Relaxed structures from a DFT study of Ar on Cu's site at the 1/2⟨110⟩ edge dislocation in Cu (Fm-3m)

They can include metastable forms and reference structures, such as a clean host or a free molecule. Learned potentials proposed many of the starting structures, and made any amorphous part.

The defect in the dipole's cell (ArCu743), relaxed in PBEsol with the first 502 atoms held:
744
Lattice="39.2928 0 0 0.0652 24.6673 2.1821 0 0 8.7284" pbc="T T T"
Cu 12.999 1.242 0.629
Cu 15.63 1.194 0.639
Cu 18.799 7.198 0.646
Cu 26.096 0.787 0.714
Cu 28.706 0.751 0.716
Cu 31.32 0.75 0.717
Cu 33.928 0.782 0.716
Cu 23.487 0.863 0.704
Cu 36.534 0.855 0.705
Cu 20.872 0.974 0.684
Cu 39.145 0.963 0.687
Cu 18.251 1.096 0.66
Cu 4.413 7.314 0.707
Cu 16.393 7.328 0.745
Cu 6.801 7.376 0.841
Cu 14.007 7.36 0.882
Cu 9.194 7.347 0.952
Cu 11.606 7.337 0.968
Cu 11.69 3.262 1.247
Cu 1.09 3.043 1.344
Cu 19.637 3.057 1.338
Cu 3.714 3.163 1.313
Cu 6.355 3.248 1.277
Cu 14.358 3.248 1.267
Cu 17.007 3.177 1.303
Cu 9.016 3.266 1.251
Cu 25.071 9.005 1.345
Cu 27.552 8.967 1.328
Cu 30.038 8.955 1.322
Cu 32.524 8.962 1.328
Cu 35.009 8.998 1.342
Cu 27.433 2.8 1.384
Cu 30.016 2.782 1.385
Cu 32.599 2.797 1.386
Cu 35.184 2.846 1.381
Cu 22.25 2.94 1.364
Cu 24.846 2.852 1.379
Cu 37.776 2.931 1.367
Cu 22.6 9.085 1.366
Cu 37.483 9.075 1.36
Cu 0.648 9.191 1.385
Cu 20.147 9.207 1.397
Cu 17.708 9.346 1.448
Cu 25.18 15.216 1.362
Cu 34.923 15.206 1.37
Cu 22.742 15.31 1.433
Cu 15.269 9.433 1.52
Cu 20.303 15.45 1.482
Cu 17.848 15.568 1.511
Cu 12.832 9.444 1.587
Cu 10.356 5.27 1.825
Cu 13.034 5.269 1.841
Cu 4.961 5.233 1.935
Cu 15.742 5.24 1.909
Cu 7.671 5.276 1.856
Cu 28.846 17.306 1.912
Cu 31.258 17.299 1.918
Cu 21.044 5.02 2.031
Cu 38.989 5.01 2.039
Cu 2.3 5.124 2.001
Cu 18.425 5.138 1.986
Cu 26.448 17.282 2.005
Cu 33.654 17.268 2.021
Cu 28.745 4.833 2.072
Cu 31.298 4.831 2.073
Cu 23.625 4.925 2.056
Cu 26.189 4.862 2.068
Cu 33.853 4.858 2.071
Cu 36.414 4.918 2.061
Cu 28.811 11.034 2.053
Cu 31.277 11.031 2.054
Cu 33.744 11.046 2.075
Cu 23.883 11.112 2.106
Cu 26.346 11.054 2.075
Cu 36.209 11.102 2.103
Cu 21.429 11.22 2.137
Cu 24.061 17.325 2.143
Cu 18.982 11.357 2.171
Cu 16.533 11.468 2.212
Cu 21.652 17.459 2.234
Cu 27.432 23.404 2.246
Cu 30.076 23.39 2.249
Cu 32.718 23.4 2.246
Cu 24.803 23.457 2.235
Cu 35.344 23.451 2.234
Cu 22.181 23.559 2.213
Cu 19.561 23.681 2.189
Cu 16.947 23.789 2.17
Cu 19.193 17.585 2.266
Cu 14.316 1.224 2.814
Cu 16.941 1.15 2.831
Cu 24.998 6.94 2.784
Cu 27.512 6.899 2.781
Cu 30.03 6.886 2.78
Cu 32.547 6.896 2.782
Cu 35.064 6.934 2.784
Cu 22.495 7.017 2.787
Cu 37.572 7.008 2.784
Cu 0.765 7.115 2.794
Cu 20.02 7.13 2.805
Cu 3.209 7.248 2.841
Cu 25.143 13.148 2.826
Cu 27.597 13.119 2.782
Cu 30.048 13.114 2.764
Cu 32.5 13.112 2.784
Cu 34.956 13.138 2.828
Cu 30.013 0.746 2.898
Cu 24.791 0.82 2.893
Cu 27.4 0.765 2.898
Cu 32.625 0.761 2.899
Cu 35.231 0.814 2.894
Cu 22.18 0.915 2.877
Cu 37.838 0.906 2.879
Cu 19.562 1.036 2.854
Cu 17.591 7.269 2.869
Cu 22.69 13.235 2.871
Cu 20.244 13.369 2.907
Cu 17.794 13.494 2.938
Cu 5.608 7.36 2.953
Cu 15.2 7.36 2.996
Cu 20.692 19.578 3.042
Cu 18.099 19.684 3.009
Cu 12.81 7.347 3.118
Cu 7.995 7.365 3.088
Cu 23.334 19.458 3.099
Cu 10.399 7.336 3.155
Cu 26.039 19.384 3.182
Cu 28.735 19.375 3.229
Cu 31.409 19.37 3.226
Cu 34.108 19.375 3.173
Cu 7.683 3.263 3.444
Cu 10.353 3.264 3.428
Cu 13.026 3.259 3.437
Cu 20.946 2.996 3.534
Cu 39.077 2.984 3.539
Cu 2.4 3.104 3.512
Cu 18.324 3.12 3.504
Cu 5.032 3.214 3.477
Cu 15.685 3.222 3.467
Cu 23.833 9.04 3.537
Cu 26.311 8.982 3.518
Cu 28.795 8.958 3.506
Cu 31.281 8.956 3.506
Cu 33.767 8.975 3.517
Cu 36.248 9.031 3.533
Cu 26.4 15.2 3.506
Cu 28.835 15.202 3.456
Cu 31.267 15.197 3.458
Cu 33.703 15.189 3.514
Cu 26.14 2.821 3.565
Cu 28.725 2.787 3.567
Cu 31.308 2.786 3.568
Cu 33.891 2.817 3.567
Cu 23.549 2.892 3.555
Cu 36.479 2.884 3.558
Cu 21.371 9.142 3.562
Cu 38.715 9.129 3.553
Cu 18.926 9.278 3.602
Cu 36.143 15.245 3.589
Cu 23.96 15.253 3.582
Cu 21.523 15.38 3.643
Cu 14.05 9.445 3.74
Cu 16.489 9.4 3.664
Cu 19.077 15.513 3.68
Cu 16.613 15.611 3.704
Cu 22.108 21.536 3.732
Cu 19.487 21.659 3.703
Cu 16.885 21.76 3.683
Cu 24.745 21.429 3.769
Cu 27.402 21.386 3.801
Cu 30.075 21.38 3.811
Cu 32.746 21.379 3.798
Cu 35.399 21.422 3.766
Cu 9.018 5.274 4.016
Cu 11.693 5.269 4.009
Cu 17.093 5.196 4.133
Cu 6.315 5.265 4.074
Cu 14.385 5.262 4.051
Cu 27.644 17.294 4.13
Cu 30.053 17.308 4.084
Cu 32.459 17.282 4.141
Cu 24.909 4.889 4.246
Cu 35.132 4.884 4.25
Cu 22.338 4.968 4.228
Cu 37.699 4.961 4.234
Cu 0.993 5.065 4.204
Cu 19.741 5.077 4.194
Cu 3.622 5.183 4.154
Cu 27.579 11.041 4.244
Cu 30.044 11.031 4.232
Cu 32.511 11.035 4.245
Cu 27.468 4.844 4.253
Cu 30.021 4.828 4.255
Cu 32.575 4.841 4.255
Cu 25.114 11.077 4.273
Cu 34.978 11.068 4.271
Cu 37.438 11.149 4.3
Cu 22.654 11.16 4.304
Cu 20.205 11.288 4.336
Cu 25.255 17.287 4.257
Cu 34.846 17.277 4.274
Cu 15.642 23.831 4.346
Cu 17.758 11.419 4.373
Cu 15.305 11.501 4.418
Cu 22.862 17.388 4.38
Cu 20.428 17.526 4.438
Cu 26.115 23.425 4.424
Cu 28.753 23.394 4.43
Cu 31.399 23.391 4.43
Cu 34.033 23.419 4.424
Cu 23.492 23.503 4.407
Cu 36.653 23.495 4.406
Cu 20.87 23.62 4.383
Cu 18.253 23.739 4.361
Cu 17.949 17.636 4.453
Cu 20.872 0.974 5.048
Cu 18.251 1.096 5.024
Cu 12.999 1.242 4.993
Cu 15.63 1.194 5.003
Cu 26.254 6.915 4.964
Cu 28.771 6.889 4.962
Cu 31.288 6.888 4.963
Cu 33.806 6.911 4.966
Cu 23.744 6.974 4.967
Cu 36.32 6.966 4.966
Cu 21.253 7.069 4.975
Cu 38.819 7.058 4.969
Cu 1.993 7.179 4.992
Cu 18.799 7.198 5.011
Cu 26.37 13.128 4.984
Cu 28.823 13.116 4.951
Cu 31.274 13.112 4.952
Cu 33.728 13.119 4.987
Cu 23.916 13.183 5.031
Cu 36.183 13.174 5.033
Cu 26.096 0.787 5.079
Cu 28.706 0.751 5.08
Cu 31.32 0.75 5.081
Cu 33.928 0.782 5.08
Cu 23.487 0.863 5.068
Cu 36.534 0.855 5.07
Cu 39.145 0.963 5.051
Cu 4.413 7.314 5.071
Cu 16.393 7.328 5.109
Cu 21.467 13.3 5.072
Cu 19.02 13.436 5.105
Cu 16.565 13.54 5.136
Cu 6.801 7.376 5.206
Cu 14.007 7.36 5.246
Cu 22.005 19.517 5.248
Cu 19.391 19.634 5.205
Cu 16.812 19.727 5.182
Cu 9.194 7.347 5.316
Cu 11.606 7.337 5.332
Cu 24.681 19.411 5.322
Cu 35.464 19.403 5.313
Cu 27.392 19.376 5.395
Cu 30.071 19.374 5.415
Cu 32.754 19.367 5.389
Cu 6.355 3.248 5.641
Cu 14.358 3.248 5.632
Cu 9.016 3.266 5.615
Cu 11.69 3.262 5.612
Cu 30.051 15.202 5.632
Cu 27.433 2.8 5.749
Cu 35.184 2.846 5.746
Cu 22.25 2.94 5.728
Cu 24.846 2.852 5.743
Cu 37.776 2.931 5.731
Cu 1.09 3.043 5.708
Cu 19.637 3.057 5.702
Cu 3.714 3.163 5.677
Cu 17.007 3.177 5.668
Cu 25.071 9.005 5.709
Cu 27.552 8.967 5.693
Cu 30.038 8.955 5.686
Cu 32.524 8.962 5.692
Cu 35.009 8.998 5.707
Cu 22.6 9.085 5.73
Cu 37.483 9.075 5.724
Cu 25.18 15.216 5.727
Cu 27.619 15.199 5.657
Cu 32.484 15.189 5.662
Cu 34.923 15.206 5.734
Cu 30.016 2.782 5.75
Cu 32.599 2.797 5.75
Cu 0.648 9.191 5.75
Cu 20.147 9.207 5.761
Cu 17.708 9.346 5.812
Cu 22.742 15.31 5.798
Cu 20.303 15.45 5.846
Cu 15.269 9.433 5.884
Cu 17.848 15.568 5.875
Cu 23.424 21.477 5.933
Cu 20.795 21.598 5.898
Cu 18.184 21.713 5.874
Cu 12.832 9.444 5.951
Cu 26.071 21.399 5.969
Cu 28.737 21.382 5.991
Cu 31.411 21.378 5.99
Cu 34.075 21.391 5.966
Cu 7.671 5.276 6.22
Cu 10.356 5.27 6.189
Cu 13.034 5.268 6.205
Cu 18.425 5.138 6.35
Cu 4.961 5.233 6.299
Cu 15.742 5.24 6.273
Cu 28.846 17.306 6.276
Cu 31.258 17.299 6.282
Cu 28.745 4.833 6.436
Cu 31.298 4.831 6.437
Cu 23.625 4.925 6.421
Cu 26.189 4.862 6.432
Cu 33.853 4.858 6.435
Cu 36.414 4.918 6.425
Cu 21.044 5.02 6.395
Cu 38.989 5.01 6.403
Cu 2.3 5.124 6.365
Cu 28.811 11.034 6.417
Cu 31.277 11.031 6.418
Cu 33.744 11.046 6.439
Cu 26.346 11.054 6.439
Cu 26.448 17.282 6.369
Cu 33.654 17.268 6.385
Cu 23.883 11.112 6.471
Cu 36.209 11.102 6.468
Cu 21.429 11.22 6.501
Cu 18.982 11.357 6.535
Cu 24.061 17.325 6.507
Cu 16.947 23.789 6.534
Cu 16.533 11.468 6.577
Cu 21.652 17.459 6.599
Cu 19.193 17.585 6.631
Cu 27.432 23.404 6.61
Cu 30.076 23.39 6.613
Cu 32.718 23.4 6.61
Cu 24.803 23.457 6.599
Cu 35.344 23.451 6.598
Cu 22.181 23.559 6.577
Cu 19.561 23.681 6.553
Cu 24.998 6.94 7.148
Cu 27.512 6.899 7.145
Cu 30.03 6.886 7.144
Cu 32.547 6.896 7.146
Cu 35.064 6.934 7.148
Cu 37.572 7.008 7.148
Cu 27.597 13.119 7.146
Cu 30.049 13.114 7.128
Cu 32.5 13.112 7.148
Cu 22.18 0.915 7.241
Cu 37.838 0.906 7.243
Cu 19.562 1.036 7.218
Cu 14.316 1.224 7.178
Cu 16.941 1.15 7.195
Cu 22.495 7.017 7.151
Cu 0.765 7.115 7.157
Cu 20.02 7.13 7.168
Cu 3.209 7.248 7.204
Cu 17.591 7.269 7.233
Cu 25.143 13.148 7.19
Cu 34.956 13.138 7.192
Cu 22.69 13.235 7.235
Cu 30.013 0.746 7.262
Cu 24.791 0.82 7.256
Cu 27.4 0.765 7.262
Cu 32.625 0.761 7.263
Cu 35.231 0.814 7.258
Cu 5.608 7.36 7.316
Cu 20.244 13.369 7.271
Cu 17.794 13.494 7.303
Cu 15.2 7.36 7.36
Cu 20.692 19.578 7.406
Cu 18.099 19.684 7.374
Cu 10.399 7.336 7.519
Cu 12.809 7.347 7.482
Cu 7.995 7.365 7.452
Cu 26.039 19.384 7.546
Cu 34.108 19.375 7.537
Cu 23.334 19.458 7.463
Cu 28.735 19.375 7.593
Cu 31.409 19.37 7.59
Cu 5.032 3.214 7.841
Cu 15.685 3.222 7.83
Cu 7.683 3.263 7.808
Cu 10.353 3.264 7.792
Cu 13.026 3.259 7.801
Cu 28.835 15.202 7.82
Cu 31.267 15.197 7.823
Cu 26.14 2.821 7.929
Cu 28.725 2.787 7.931
Cu 31.308 2.786 7.932
Cu 33.891 2.817 7.931
Cu 23.549 2.892 7.919
Cu 36.479 2.884 7.921
Cu 20.946 2.996 7.898
Cu 39.077 2.984 7.902
Cu 2.4 3.104 7.875
Cu 18.324 3.12 7.868
Cu 23.833 9.04 7.901
Cu 26.311 8.982 7.882
Cu 28.795 8.958 7.869
Cu 31.281 8.956 7.869
Cu 33.767 8.975 7.881
Cu 36.248 9.031 7.896
Cu 21.371 9.142 7.926
Cu 38.715 9.129 7.917
Cu 26.4 15.2 7.871
Cu 33.703 15.189 7.878
Cu 23.96 15.253 7.947
Cu 18.926 9.278 7.965
Cu 16.489 9.4 8.028
Cu 36.143 15.245 7.954
Cu 21.523 15.379 8.007
Cu 19.077 15.513 8.045
Cu 16.885 21.76 8.048
Cu 14.05 9.445 8.104
Cu 16.613 15.611 8.069
Cu 24.745 21.429 8.134
Cu 35.399 21.422 8.13
Cu 22.108 21.536 8.097
Cu 19.487 21.659 8.067
Cu 27.402 21.386 8.165
Cu 30.075 21.38 8.176
Cu 32.746 21.379 8.162
Cu 6.315 5.265 8.438
Cu 9.018 5.274 8.38
Cu 11.693 5.269 8.373
Cu 14.385 5.262 8.414
Cu 30.053 17.308 8.448
Cu 3.622 5.183 8.518
Cu 17.093 5.196 8.497
Cu 27.644 17.294 8.494
Cu 32.459 17.282 8.506
Cu 27.468 4.844 8.616
Cu 30.021 4.828 8.618
Cu 32.575 4.841 8.619
Cu 24.909 4.889 8.609
Cu 35.132 4.884 8.613
Cu 22.338 4.968 8.592
Cu 37.699 4.961 8.597
Cu 0.993 5.065 8.568
Cu 19.741 5.077 8.558
Cu 27.579 11.041 8.608
Cu 30.044 11.031 8.596
Cu 32.511 11.035 8.608
Cu 25.114 11.077 8.637
Cu 34.978 11.068 8.635
Cu 25.255 17.287 8.622
Cu 34.846 17.277 8.638
Cu 37.438 11.149 8.663
Cu 22.654 11.16 8.668
Cu 20.205 11.288 8.699
Cu 17.758 11.419 8.737
Cu 22.862 17.388 8.744
Cu 20.87 23.62 8.748
Cu 18.253 23.739 8.725
Cu 15.642 23.831 8.711
Cu 15.305 11.501 8.782
Cu 20.428 17.526 8.803
Cu 17.949 17.636 8.818
Cu 26.115 23.425 8.789
Cu 28.753 23.394 8.795
Cu 31.399 23.391 8.795
Cu 34.033 23.419 8.789
Cu 23.492 23.503 8.771
Cu 36.653 23.495 8.771
Cu 26.254 6.915 9.328
Cu 28.771 6.889 9.326
Cu 31.288 6.888 9.327
Cu 33.806 6.911 9.329
Cu 23.744 6.974 9.331
Cu 36.32 6.966 9.33
Cu 21.253 7.069 9.338
Cu 38.819 7.058 9.332
Cu 26.37 13.128 9.349
Cu 28.823 13.116 9.315
Cu 31.274 13.112 9.317
Cu 1.993 7.179 9.356
Cu 33.728 13.119 9.352
Cu 23.916 13.183 9.396
Cu 36.183 13.174 9.398
Cu 21.467 13.3 9.436
Cu 19.02 13.436 9.47
Cu 16.565 13.54 9.501
Cu 16.812 19.727 9.546
Cu 22.005 19.517 9.613
Cu 19.391 19.634 9.57
Cu 24.681 19.411 9.687
Cu 35.464 19.403 9.677
Cu 27.392 19.376 9.76
Cu 30.071 19.374 9.78
Cu 32.754 19.367 9.753
Cu 27.619 15.199 10.022
Cu 30.051 15.202 9.997
Cu 32.484 15.189 10.027
Cu 18.184 21.713 10.239
Cu 26.071 21.399 10.334
Cu 34.075 21.391 10.331
Cu 23.424 21.477 10.297
Cu 20.795 21.598 10.263
Cu 28.737 21.382 10.356
Cu 31.411 21.378 10.355
Cu 5.088 1.189 0.638
Cu 7.713 1.244 0.624
Cu 10.355 1.257 0.624
Cu 2.468 1.084 0.663
Cu 3.087 9.325 1.432
Cu 37.357 15.302 1.439
Cu 5.526 9.426 1.503
Cu 0.499 15.437 1.484
Cu 2.953 15.552 1.515
Cu 15.38 15.642 1.531
Cu 12.903 15.677 1.545
Cu 7.967 9.448 1.577
Cu 10.401 9.438 1.609
Cu 5.431 15.625 1.553
Cu 7.929 15.665 1.568
Cu 10.421 15.682 1.554
Cu 38.662 11.207 2.131
Cu 6.505 23.87 2.141
Cu 9.117 23.901 2.15
Cu 1.815 11.339 2.164
Cu 4.263 11.451 2.209
Cu 36.035 17.319 2.159
Cu 38.441 17.451 2.245
Cu 37.959 23.552 2.215
Cu 1.28 23.673 2.194
Cu 3.896 23.786 2.164
Cu 11.734 23.899 2.161
Cu 14.342 23.864 2.162
Cu 6.721 11.502 2.265
Cu 9.177 11.522 2.292
Cu 11.628 11.525 2.29
Cu 14.08 11.517 2.259
Cu 1.6 17.575 2.273
Cu 4.064 17.667 2.28
Cu 6.636 17.729 2.277
Cu 14.203 17.732 2.275
Cu 16.705 17.677 2.273
Cu 9.217 17.754 2.279
Cu 11.7 17.756 2.278
Cu 3.777 1.143 2.831
Cu 6.399 1.226 2.811
Cu 9.033 1.256 2.805
Cu 11.678 1.252 2.808
Cu 1.159 1.023 2.857
Cu 37.405 13.225 2.87
Cu 0.555 13.354 2.905
Cu 3.003 13.477 2.937
Cu 5.466 13.555 2.979
Cu 7.94 13.593 3.006
Cu 10.411 13.604 3.007
Cu 12.875 13.601 2.995
Cu 15.337 13.57 2.968
Cu 0.133 19.569 3.042
Cu 2.717 19.679 3.011
Cu 5.293 19.764 2.967
Cu 7.877 19.811 2.962
Cu 10.437 19.823 2.986
Cu 12.985 19.806 2.99
Cu 15.536 19.761 2.994
Cu 36.799 19.45 3.092
Cu 1.868 9.255 3.587
Cu 4.306 9.382 3.647
Cu 38.573 15.369 3.646
Cu 6.544 21.862 3.629
Cu 6.747 9.441 3.726
Cu 1.719 15.498 3.683
Cu 4.183 15.588 3.706
Cu 6.679 15.656 3.739
Cu 9.182 15.67 3.735
Cu 11.666 15.681 3.732
Cu 14.143 15.663 3.72
Cu 38.027 21.529 3.733
Cu 1.348 21.65 3.706
Cu 3.951 21.757 3.674
Cu 14.301 21.829 3.677
Cu 9.134 21.864 3.661
Cu 11.719 21.862 3.675
Cu 9.185 9.439 3.782
Cu 11.618 9.435 3.785
Cu 0.592 11.271 4.329
Cu 5.199 23.833 4.337
Cu 7.811 23.891 4.33
Cu 10.421 23.901 4.336
Cu 13.036 23.884 4.342
Cu 3.034 11.392 4.364
Cu 5.49 11.481 4.414
Cu 37.233 17.382 4.393
Cu 0.369 17.515 4.443
Cu 5.316 17.7 4.365
Cu 7.962 17.743 4.361
Cu 39.269 23.61 4.385
Cu 2.592 23.729 4.358
Cu 7.95 11.512 4.459
Cu 10.408 11.512 4.474
Cu 12.854 11.522 4.46
Cu 2.838 17.625 4.46
Cu 12.951 17.746 4.456
Cu 15.454 17.709 4.456
Cu 10.449 17.756 4.461
Cu 2.466 1.087 5.027
Cu 5.087 1.191 5.002
Cu 7.713 1.247 4.988
Cu 10.357 1.259 4.989
Cu 38.626 13.287 5.071
Cu 1.775 13.418 5.104
Cu 4.217 13.488 5.129
Cu 6.582 19.889 5.081
Cu 6.703 13.558 5.168
Cu 9.193 13.564 5.181
Cu 11.646 13.603 5.186
Cu 14.107 13.59 5.165
Cu 38.118 19.51 5.244
Cu 1.429 19.626 5.203
Cu 4.017 19.72 5.177
Cu 9.148 19.814 5.162
Cu 11.71 19.816 5.167
Cu 14.261 19.787 5.172
Cu 3.088 9.325 5.796
Cu 37.355 15.302 5.802
Cu 5.24 21.816 5.849
Cu 7.846 21.871 5.841
Cu 10.428 21.868 5.848
Cu 5.526 9.423 5.867
Cu 7.967 9.446 5.941
Cu 0.495 15.436 5.85
Cu 2.942 15.547 5.877
Cu 5.388 15.532 5.875
Cu 7.974 15.57 5.892
Cu 15.382 15.642 5.894
Cu 10.431 15.674 5.916
Cu 12.908 15.673 5.91
Cu 36.714 21.471 5.931
Cu 39.335 21.591 5.899
Cu 2.648 21.708 5.869
Cu 13.01 21.85 5.856
Cu 15.592 21.8 5.861
Cu 10.401 9.437 5.974
Cu 38.663 11.207 6.497
Cu 1.815 11.338 6.529
Cu 36.031 17.319 6.522
Cu 3.892 23.792 6.53
Cu 6.505 23.871 6.514
Cu 9.119 23.907 6.516
Cu 11.731 23.898 6.522
Cu 14.34 23.864 6.525
Cu 4.263 11.447 6.574
Cu 6.721 11.502 6.622
Cu 14.079 11.517 6.624
Cu 38.43 17.452 6.609
Cu 1.566 17.575 6.638
Cu 3.997 17.669 6.644
Cu 14.213 17.732 6.639
Cu 16.708 17.677 6.637
Ar 6.645 17.769 6.647
Cu 9.289 17.754 6.642
Cu 11.735 17.755 6.642
Cu 37.96 23.551 6.578
Cu 1.283 23.672 6.554
Cu 9.178 11.516 6.657
Cu 11.628 11.524 6.656
Cu 1.154 1.029 7.224
Cu 3.777 1.145 7.196
Cu 6.398 1.228 7.174
Cu 9.032 1.258 7.17
Cu 11.683 1.258 7.175
Cu 37.406 13.226 7.235
Cu 0.558 13.356 7.271
Cu 3.006 13.477 7.305
Cu 5.466 13.54 7.344
Cu 15.336 13.571 7.333
Cu 7.943 13.574 7.371
Cu 10.409 13.605 7.375
Cu 12.873 13.602 7.361
Cu 0.129 19.57 7.404
Cu 2.701 19.686 7.375
Cu 10.451 19.83 7.352
Cu 12.99 19.808 7.352
Cu 15.537 19.762 7.359
Cu 5.212 19.862 7.391
Cu 7.947 19.919 7.382
Cu 36.8 19.45 7.457
Cu 1.869 9.258 7.952
Cu 4.306 9.383 8.012
Cu 38.573 15.37 8.012
Cu 1.725 15.5 8.05
Cu 6.542 21.848 8.028
Cu 14.303 21.831 8.041
Cu 9.169 21.909 8.045
Cu 11.727 21.867 8.038
Cu 6.747 9.443 8.089
Cu 9.185 9.442 8.147
Cu 4.196 15.602 8.073
Cu 9.169 15.684 8.1
Cu 11.662 15.682 8.098
Cu 14.143 15.664 8.086
Cu 38.025 21.529 8.097
Cu 1.339 21.656 8.069
Cu 3.91 21.8 8.058
Cu 11.616 9.44 8.151
Cu 6.682 15.558 8.157
Cu 0.595 11.273 8.694
Cu 3.04 11.402 8.733
Cu 39.265 23.613 8.75
Cu 2.576 23.746 8.732
Cu 5.199 23.837 8.702
Cu 7.81 23.895 8.696
Cu 10.436 23.918 8.709
Cu 13.039 23.887 8.707
Cu 5.491 11.485 8.782
Cu 7.95 11.515 8.827
Cu 10.402 11.526 8.843
Cu 12.852 11.524 8.825
Cu 37.233 17.383 8.758
Cu 0.369 17.517 8.813
Cu 2.836 17.628 8.823
Cu 12.952 17.748 8.827
Cu 15.454 17.709 8.821
Cu 10.451 17.76 8.825
Cu 5.31 17.702 8.922
Cu 7.965 17.743 8.925
Cu 38.629 13.288 9.435
Cu 1.782 13.422 9.469
Cu 4.236 13.525 9.506
Cu 14.104 13.591 9.53
Cu 6.587 19.788 9.518
Cu 9.17 19.826 9.537
Cu 11.716 19.819 9.535
Cu 14.26 19.788 9.538
Cu 6.704 13.548 9.564
Cu 9.174 13.603 9.557
Cu 11.64 13.608 9.551
Cu 38.12 19.509 9.611
Cu 1.424 19.628 9.571
Cu 3.993 19.731 9.552
Cu 2.641 21.711 10.243
Cu 5.244 21.8 10.206
Cu 15.594 21.801 10.226
Cu 7.843 21.854 10.201
Cu 10.435 21.871 10.222
Cu 13.013 21.852 10.223
Cu 36.713 21.471 10.296
Cu 39.332 21.592 10.266
